Relaxed structures from a DFT study of GaEt3 adsorbed on bare InP(110)

They can include metastable forms and reference structures, such as a clean host or a free molecule. Learned potentials proposed many of the starting structures, and made any amorphous part.

A slab (C6GaH15In30P30), relaxed in r2SCAN+rVV10 with the first 24 atoms held:
82
Lattice="12.4857 0 0 0 11.7716 0 0 0 30" pbc="T T F"
P 2.082 1.655 5
P 6.243 1.657 5.001
P 10.404 1.655 5
P 2.081 7.543 5.002
P 6.243 7.545 5.001
P 10.405 7.543 5.002
In 0 0.414 5.651
In 4.163 0.413 5.651
In 8.323 0.413 5.651
In 0 6.3 5.651
In 4.162 6.301 5.651
In 8.323 6.301 5.651
In 2.083 2.927 7.23
In 6.243 2.928 7.231
In 10.403 2.927 7.23
In 2.08 8.813 7.234
In 6.243 8.815 7.232
In 10.406 8.813 7.234
P 0 4.403 7.308
P 4.162 4.407 7.311
P 8.323 4.407 7.311
P 0 10.293 7.313
P 4.161 10.292 7.313
P 8.325 10.292 7.313
In 4.168 0.024 9.386
In 8.327 0.005 9.399
In 12.483 0.023 9.386
P 2.083 1.514 9.384
P 6.252 1.511 9.392
P 10.401 1.512 9.393
In 4.176 5.894 9.387
In 8.325 5.88 9.4
In 12.475 5.888 9.389
P 2.082 7.375 9.377
P 6.252 7.394 9.393
P 10.4 7.39 9.394
P -0.001 4.389 11.463
P 4.17 4.387 11.453
P 8.327 4.378 11.476
In 6.239 8.83 11.536
In 10.42 8.824 11.538
In 2.087 8.871 11.46
P -0.001 10.321 11.456
P 4.172 10.323 11.459
P 8.33 10.293 11.486
In 2.083 2.903 11.557
In 6.242 2.887 11.579
In 10.413 2.889 11.579
In 4.256 6.255 13.113
In 8.332 6.282 13.113
In 12.413 6.252 13.136
In 8.324 0.403 13.174
In 0.011 0.329 13.273
In 4.152 0.33 13.278
P 2.093 7.454 13.613
P 6.242 1.637 13.815
P 10.408 1.635 13.814
P 2.082 1.681 13.766
P 6.272 7.553 13.783
P 10.391 7.553 13.788
H 12.455 9.821 14.37
H 4.149 9.859 14.395
C 0.405 10.117 15.335
H 0.851 11.125 15.274
C 3.731 10.119 15.38
H 3.318 11.141 15.37
Ga 2.068 8.968 15.6
H 1.366 5.869 16.138
H 5.648 10.653 16.308
H 11.014 10.758 16.279
C 11.843 10.061 16.441
H 5.19 8.964 16.488
H 11.412 9.06 16.51
C 4.797 9.982 16.462
H 0.027 6.87 16.695
C 1.037 6.531 16.946
C 2.002 7.701 17.129
H 3.012 7.332 17.33
H 4.382 10.2 17.448
H 12.283 10.298 17.411
H 0.956 5.912 17.845
H 1.713 8.288 18.009

A slab (C6GaH15In30P30), relaxed in r2SCAN+rVV10 with the first 24 atoms held:
82
Lattice="12.4857 0 0 0 11.7716 0 0 0 30" pbc="T T F"
P 2.082 1.655 5
P 6.243 1.657 5.001
P 10.404 1.655 5
P 2.081 7.543 5.002
P 6.243 7.545 5.001
P 10.405 7.543 5.002
In 0 0.414 5.651
In 4.163 0.413 5.651
In 8.323 0.413 5.651
In 0 6.3 5.651
In 4.162 6.301 5.651
In 8.323 6.301 5.651
In 2.083 2.927 7.23
In 6.243 2.928 7.231
In 10.403 2.927 7.23
In 2.08 8.813 7.234
In 6.243 8.815 7.232
In 10.406 8.813 7.234
P 0 4.403 7.308
P 4.162 4.407 7.311
P 8.323 4.407 7.311
P 0 10.293 7.313
P 4.161 10.292 7.313
P 8.325 10.292 7.313
In 4.165 0.018 9.389
In 8.321 0.001 9.399
In 12.478 0.022 9.387
P 2.081 1.511 9.384
P 6.247 1.509 9.389
P 10.393 1.506 9.389
In 4.176 5.901 9.384
In 8.328 5.883 9.399
In 12.476 5.89 9.387
P 2.082 7.38 9.382
P 6.253 7.398 9.397
P 10.402 7.392 9.393
P 4.168 4.393 11.447
P 12.472 4.37 11.444
P 8.338 4.381 11.474
In 10.416 8.822 11.541
In 2.069 8.879 11.467
P 4.166 10.321 11.476
P 8.325 10.292 11.488
P 12.474 10.327 11.456
In 2.08 2.91 11.551
In 6.25 2.908 11.559
In 10.411 2.867 11.582
In 6.236 8.825 11.55
In 4.239 6.25 13.122
In 12.395 6.224 13.119
In 8.321 6.281 13.118
In 4.148 0.412 13.198
In 8.332 0.406 13.169
In 0.029 0.298 13.311
P 2.064 7.435 13.59
P 10.419 1.626 13.822
P 2.083 1.707 13.776
P 6.249 1.654 13.796
P 6.258 7.546 13.796
P 10.385 7.545 13.782
H 4.193 9.905 14.624
H 1.337 10.689 14.611
H 12.189 9.871 14.674
C 0.573 10.216 15.245
H 0.501 5.422 15.486
C 4.074 10.192 15.681
H 3.469 11.107 15.733
Ga 1.611 8.531 15.777
H 5.074 10.444 16.049
H 12.182 0.192 16.307
H 4.066 8.177 16.446
C 0.764 5.725 16.513
C 3.412 9.054 16.456
C 0.227 11.024 16.496
H 1.818 5.462 16.633
H 11.927 7.432 16.593
C 0.497 7.203 16.771
H 1.132 11.277 17.054
H 0.18 5.07 17.166
H 12.079 10.433 17.161
H 3.304 9.342 17.507
H 0.681 7.415 17.831

A slab (C6GaH15In30P30), relaxed in r2SCAN+rVV10 with the first 24 atoms held:
82
Lattice="12.4857 0 0 0 11.7716 0 0 0 30" pbc="T T F"
P 2.082 1.655 5
P 6.243 1.657 5.001
P 10.404 1.655 5
P 2.081 7.543 5.002
P 6.243 7.545 5.001
P 10.405 7.543 5.002
In 0 0.414 5.651
In 4.163 0.413 5.651
In 8.323 0.413 5.651
In 0 6.3 5.651
In 4.162 6.301 5.651
In 8.323 6.301 5.651
In 2.083 2.927 7.23
In 6.243 2.928 7.231
In 10.403 2.927 7.23
In 2.08 8.813 7.234
In 6.243 8.815 7.232
In 10.406 8.813 7.234
P 0 4.403 7.308
P 4.162 4.407 7.311
P 8.323 4.407 7.311
P 0 10.293 7.313
P 4.161 10.292 7.313
P 8.325 10.292 7.313
In 4.175 0.015 9.386
In 8.326 -0.001 9.399
In 12.475 0.011 9.388
P 2.082 1.497 9.382
P 6.251 1.513 9.396
P 10.399 1.51 9.391
In 4.161 5.903 9.389
In 8.319 5.888 9.397
In 12.478 5.901 9.386
P 2.078 7.395 9.385
P 6.244 7.393 9.389
P 10.395 7.39 9.391
P 4.166 10.28 11.448
P 12.47 10.264 11.446
In 6.232 2.94 11.549
In 10.411 2.94 11.538
In 2.068 2.984 11.477
P 4.161 4.433 11.475
P 8.32 4.408 11.487
P 12.474 4.436 11.459
In 2.077 8.799 11.55
P 8.335 10.268 11.472
In 6.247 8.795 11.558
In 10.41 8.757 11.581
In 4.234 0.364 13.127
In 8.315 0.397 13.115
In 12.392 0.352 13.114
In 4.146 6.296 13.198
In 8.329 6.294 13.168
In 0.026 6.189 13.303
P 2.063 1.549 13.616
P 6.253 1.662 13.795
P 10.378 1.661 13.78
P 6.245 7.542 13.794
P 10.416 7.513 13.82
P 2.08 7.595 13.772
H 4.258 4.082 14.609
H 1.327 4.805 14.598
H 12.188 3.988 14.73
C 0.589 4.344 15.27
C 4.127 4.379 15.662
H 3.505 5.283 15.704
Ga 1.669 2.692 15.809
H 5.12 4.654 16.033
H 1.686 11.289 15.977
H 12.2 1.101 16.307
H 12.224 6.124 16.295
H 4.14 2.364 16.424
C 3.48 3.236 16.443
C 0.275 5.192 16.503
C 0.679 1.278 16.794
C 1.459 11.745 16.947
H 1.192 5.465 17.03
H 12.144 4.624 17.203
H 2.417 0.135 17.449
H 3.385 3.525 17.495
H 0.913 10.995 17.527
H 0.439 1.687 17.783

A slab (C6GaH15In30P30), relaxed in r2SCAN+rVV10 with the first 24 atoms held:
82
Lattice="12.4857 0 0 0 11.7716 0 0 0 30" pbc="T T F"
P 2.082 1.655 5
P 6.243 1.657 5.001
P 10.404 1.655 5
P 2.081 7.543 5.002
P 6.243 7.545 5.001
P 10.405 7.543 5.002
In 0 0.414 5.651
In 4.163 0.413 5.651
In 8.323 0.413 5.651
In 0 6.3 5.651
In 4.162 6.301 5.651
In 8.323 6.301 5.651
In 2.083 2.927 7.23
In 6.243 2.928 7.231
In 10.403 2.927 7.23
In 2.08 8.813 7.234
In 6.243 8.815 7.232
In 10.406 8.813 7.234
P 0 4.403 7.308
P 4.162 4.407 7.311
P 8.323 4.407 7.311
P 0 10.293 7.313
P 4.161 10.292 7.313
P 8.325 10.292 7.313
In 4.17 0.022 9.387
In 8.328 0.002 9.398
In 12.484 0.019 9.389
P 2.082 1.511 9.384
P 6.254 1.506 9.389
P 10.401 1.509 9.389
In 4.172 5.893 9.389
In 8.32 5.883 9.399
In 12.472 5.897 9.382
P 2.079 7.38 9.382
P 6.247 7.394 9.392
P 10.396 7.396 9.398
P 4.178 4.371 11.445
P 12.481 4.393 11.447
P 8.311 4.382 11.474
In 6.233 8.823 11.54
In 2.093 8.879 11.468
P 4.174 10.326 11.456
P 8.325 10.292 11.488
P 12.483 10.321 11.476
In 2.083 2.91 11.551
In 6.238 2.868 11.581
In 10.399 2.909 11.559
In 10.414 8.825 11.55
In 4.255 6.224 13.121
In 8.329 6.282 13.117
In 12.41 6.25 13.122
In 0.016 0.412 13.198
In 8.317 0.406 13.169
In 4.135 0.299 13.31
P 2.101 7.435 13.592
P 6.231 1.627 13.822
P 2.081 1.708 13.776
P 10.4 1.655 13.795
P 6.264 7.546 13.781
P 10.392 7.546 13.796
H 12.46 9.905 14.623
H 2.831 10.691 14.613
H 4.466 9.874 14.674
C 3.596 10.219 15.246
H 3.715 5.431 15.485
C 0.093 10.193 15.679
H 0.698 11.108 15.73
Ga 2.558 8.533 15.778
H 11.579 10.445 16.049
H 4.473 0.194 16.307
H 0.103 8.18 16.448
C 3.422 5.728 16.506
C 0.757 9.057 16.456
C 3.943 11.026 16.497
H 2.367 5.455 16.599
H 4.725 7.447 16.617
C 3.67 7.207 16.776
H 3.038 11.28 17.056
H 3.995 5.075 17.171
H 4.578 10.435 17.162
H 0.866 9.347 17.507
H 3.468 7.411 17.834

A slab (C6GaH15In30P30), relaxed in r2SCAN+rVV10 with the first 24 atoms held:
82
Lattice="12.4857 0 0 0 11.7716 0 0 0 30" pbc="T T F"
P 2.082 1.655 5
P 6.243 1.657 5.001
P 10.404 1.655 5
P 2.081 7.543 5.002
P 6.243 7.545 5.001
P 10.405 7.543 5.002
In 0 0.414 5.651
In 4.163 0.413 5.651
In 8.323 0.413 5.651
In 0 6.3 5.651
In 4.162 6.301 5.651
In 8.323 6.301 5.651
In 2.083 2.927 7.23
In 6.243 2.928 7.231
In 10.403 2.927 7.23
In 2.08 8.813 7.234
In 6.243 8.815 7.232
In 10.406 8.813 7.234
P 0 4.403 7.308
P 4.162 4.407 7.311
P 8.323 4.407 7.311
P 0 10.293 7.313
P 4.161 10.292 7.313
P 8.325 10.292 7.313
In 4.164 0.009 9.392
In 8.325 0.004 9.396
In 12.481 0 9.41
P 2.078 1.503 9.383
P 6.244 1.508 9.396
P 10.404 1.503 9.383
In 4.168 5.906 9.384
In 8.322 5.887 9.391
In 12.476 5.907 9.379
P 2.079 7.393 9.395
P 6.252 7.39 9.38
P 10.394 7.393 9.389
P 4.167 10.248 11.44
In 10.395 2.907 11.541
In 2.054 3.014 11.463
P 4.171 4.425 11.466
P 8.32 4.406 11.471
P 12.446 4.433 11.463
In 6.257 8.794 11.539
P 8.33 10.282 11.476
P 12.476 10.287 11.48
In 6.241 2.926 11.556
In 2.059 8.803 11.562
In 10.414 8.797 11.553
In 4.239 0.332 13.12
In 8.332 0.408 13.131
In 4.161 6.31 13.137
In 8.323 6.294 13.138
In 12.481 6.279 13.178
In 12.436 0.276 13.302
P 2.12 1.587 13.553
P 6.251 1.646 13.789
P 10.386 1.675 13.764
P 2.077 7.537 13.803
P 6.245 7.547 13.787
P 10.399 7.54 13.8
H 0.107 3.681 14.726
H 12.186 10.291 14.755
H 3.574 10.718 14.984
C 0.13 10.911 15.566
H 1.519 4.081 15.699
Ga 1.324 0.93 15.833
C 0.468 3.786 15.757
H 0.943 10.253 15.888
C 3.62 10.781 16.089
H 12.4 4.609 16.224
H 10.723 11.705 16.298
H 3.068 9.897 16.416
H 4.667 10.635 16.366
H 3.733 1.13 16.515
H 11.705 2.206 16.536
C 0.278 2.474 16.521
C 3.029 0.301 16.641
C 11.529 11.048 16.635
H 11.089 10.079 16.884
H 0.583 2.611 17.565
H 11.923 11.48 17.559
H 2.875 0.196 17.72
